Relaxed surfaces of HfTi3C2 (P-3m1)

Miller indices refer to the conventional cell with roughly a = 6.2 Å, c = 5.1 Å. A slab's termination, or an adsorbate's site, needn't be the most stable one. Unless it was free, the lattice is the bulk crystal's, which may come from another functional.

A (11-22) slab (24 C, 12 Hf and 36 Ti atoms), relaxed in r2SCAN with the first 30 atoms held:
72
Lattice="8.0111 0 0 0 10.7861 0 0 0 26.7526" pbc="T T F"
Ti 7.517 0.899 11.324
Ti 7.518 6.293 11.323
C 5.591 0 11.418
C 5.591 5.393 11.418
Ti 3.663 4.494 11.512
Ti 3.665 9.887 11.511
Ti 6.307 3.594 12.303
C 4.381 2.697 12.397
Hf 2.341 7.191 12.352
C 4.381 8.09 12.397
Hf 6.42 8.988 12.442
Ti 2.454 1.799 12.491
Ti 5.098 0.899 13.282
Ti 5.096 6.293 13.283
C 3.17 0 13.376
C 3.17 5.393 13.376
Ti 1.245 4.494 13.47
Ti 1.243 9.887 13.471
Hf 7.932 1.798 14.311
Ti 3.887 8.987 14.262
C 1.96 2.697 14.356
Hf 3.999 3.595 14.401
Ti 0.033 7.192 14.45
C 1.96 8.09 14.356
Ti 2.676 0.899 15.242
Ti 2.678 6.293 15.24
C 0.75 0 15.335
C 0.75 5.393 15.335
Ti 6.834 4.494 15.43
Ti 6.835 9.887 15.428
C 2.296 10.55 7.627
Ti 0.551 9.79 7.659
Ti 0.519 4.409 7.766
C 1.281 2.721 8.493
Hf 7.155 7.252 8.503
C 1.222 8.023 8.455
Hf 3.258 8.939 8.501
Ti 7.375 1.895 8.644
Ti 3.091 3.756 8.614
Ti 1.965 0.871 9.255
C 8.009 0.022 9.392
C 7.976 5.414 9.437
Ti 1.876 6.283 9.453
Ti 6.093 4.473 9.583
Ti 6.103 9.858 9.606
Hf 4.739 1.815 10.42
C 6.793 2.696 10.437
Ti 0.746 8.986 10.396
C 6.808 8.087 10.451
Hf 0.861 3.626 10.552
Ti 4.857 7.202 10.554
Ti 1.481 3.556 16.202
Hf 5.487 7.18 16.222
Ti 5.574 1.745 16.347
C 7.533 2.698 16.301
C 7.557 8.081 16.316
Hf 1.6 8.985 16.337
Ti 0.237 0.924 17.146
Ti 0.249 6.307 17.172
Ti 4.435 9.931 17.265
C 6.361 10.759 17.291
C 6.352 5.371 17.376
Ti 4.384 4.492 17.527
Hf 3.114 1.712 18.109
Ti 7.02 8.935 18.1
C 5.088 2.661 18.3
Hf 7.144 3.493 18.256
Ti 3.205 7.209 18.322
C 5.088 8.17 18.268
Ti 5.795 0.924 18.995
C 4.05 5.687 19.116
Ti 5.817 6.434 19.073

A (11-22) slab (24 C, 12 Hf and 36 Ti atoms), relaxed in r2SCAN with the first 30 atoms held:
72
Lattice="8.0111 0 0 0 10.7861 0 0 0 26.6593" pbc="T T F"
Ti 5.098 0.899 11.323
Ti 5.096 6.293 11.324
C 3.17 0 11.418
C 3.17 5.393 11.418
Ti 1.245 4.494 11.511
Ti 1.243 9.887 11.512
Ti 3.887 8.987 12.303
Hf 7.932 1.798 12.352
C 1.96 2.697 12.397
Hf 3.999 3.595 12.442
C 1.96 8.09 12.397
Ti 0.033 7.192 12.491
Ti 2.676 0.899 13.283
Ti 2.678 6.293 13.282
C 0.75 0 13.376
C 0.75 5.393 13.376
Ti 6.834 4.494 13.471
Ti 6.835 9.887 13.47
Ti 1.467 3.594 14.262
Hf 5.512 7.191 14.311
Ti 5.624 1.799 14.45
C 7.551 2.697 14.356
C 7.551 8.09 14.356
Hf 1.579 8.988 14.401
Ti 0.257 0.899 15.24
Ti 0.255 6.293 15.242
C 6.341 0 15.335
C 6.341 5.393 15.335
Ti 4.415 4.494 15.428
Ti 4.413 9.887 15.43
Ti 6.14 4.447 7.655
C 7.897 5.215 7.659
Ti 6.1 9.798 7.675
C 7.879 10.554 7.664
Ti 0.697 9.008 8.412
Hf 4.74 1.882 8.502
C 6.791 2.719 8.473
Hf 0.838 3.576 8.472
C 6.806 8.106 8.494
Ti 4.902 7.271 8.651
Ti 7.514 0.91 9.277
Ti 7.528 6.286 9.295
C 5.564 0.029 9.389
C 5.575 5.423 9.401
Ti 3.671 4.469 9.608
Ti 3.661 9.872 9.58
Ti 6.333 3.624 10.392
Hf 2.328 7.206 10.427
C 4.379 8.1 10.442
C 4.397 2.7 10.452
Hf 6.437 9.019 10.53
Ti 2.445 1.826 10.564
Hf 3.06 1.789 16.197
Ti 7.08 8.97 16.209
C 5.147 2.699 16.322
Hf 7.197 3.592 16.341
Ti 3.159 7.177 16.341
C 5.129 8.098 16.304
Ti 5.819 6.319 17.149
Ti 5.83 0.917 17.17
Ti 2.003 4.559 17.271
C 3.932 5.377 17.291
Ti 2.031 9.903 17.311
C 3.948 10.772 17.322
Ti 0.828 1.683 18.133
Ti 4.546 3.525 18.109
Hf 0.705 7.147 18.102
C 2.6 2.771 18.259
C 2.649 8.139 18.303
Hf 4.73 8.91 18.259
Ti 3.363 1.027 18.969
Ti 3.353 6.358 18.98

A (21-30) slab (20 C, 10 Hf and 30 Ti atoms), relaxed in r2SCAN with the first 24 atoms held:
60
Lattice="5.0397 0 0 0 16.4761 0 0 0 24.8534" pbc="T T F"
Ti 3.901 1.767 10.558
Ti 3.901 10.003 10.56
C 0 0 10.898
C 0 8.238 10.898
Ti 1.139 6.473 11.237
Ti 1.139 14.709 11.238
Ti 3.901 4.707 11.577
Hf 3.722 12.945 11.578
C 0 2.942 11.917
C 0 11.18 11.917
Ti 1.139 1.178 12.258
Hf 1.318 9.415 12.257
Ti 3.901 7.651 12.597
Ti 3.901 15.887 12.598
C 0 5.884 12.937
C 0 14.122 12.937
Ti 1.139 4.118 13.277
Ti 1.139 12.357 13.275
Hf 3.722 2.354 13.616
Ti 3.901 10.591 13.615
C 0 0.588 13.956
C 0 8.826 13.956
Ti 1.139 7.062 14.297
Hf 1.318 15.299 14.296
Hf 3.801 1.053 7.676
Ti 3.897 9.313 7.719
C 0.053 7.776 7.91
C 0.118 15.99 7.928
Ti 1.117 6.101 8.24
Hf 1.261 14.249 8.184
Ti 3.923 4.061 8.675
Ti 3.859 12.27 8.687
C 5.033 2.335 8.808
C 4.995 10.577 8.817
Ti 1.206 0.595 9.302
Ti 1.179 8.853 9.261
Ti 3.849 15.345 9.548
Hf 3.682 7.087 9.552
C 0.023 5.3 9.815
C 5.037 13.53 9.797
Hf 1.359 3.517 10.192
Ti 1.174 11.756 10.195
Ti 3.87 5.309 14.655
Ti 3.867 13.554 14.681
C 5.029 11.775 15.033
C 5.031 3.529 15.059
Ti 1.187 1.726 15.293
Ti 1.163 9.983 15.318
Hf 3.663 8.213 15.563
Ti 3.861 16.419 15.577
C 0.031 6.514 16.069
Ti 1.202 13.001 16.144
C 0.043 14.707 16.091
Hf 1.299 4.777 16.242
Ti 3.83 11.029 16.547
Ti 3.902 2.736 16.602
C 4.966 1.073 16.899
C 4.914 9.402 16.931
Ti 1.14 16.02 17.128
Ti 1.048 7.855 17.16
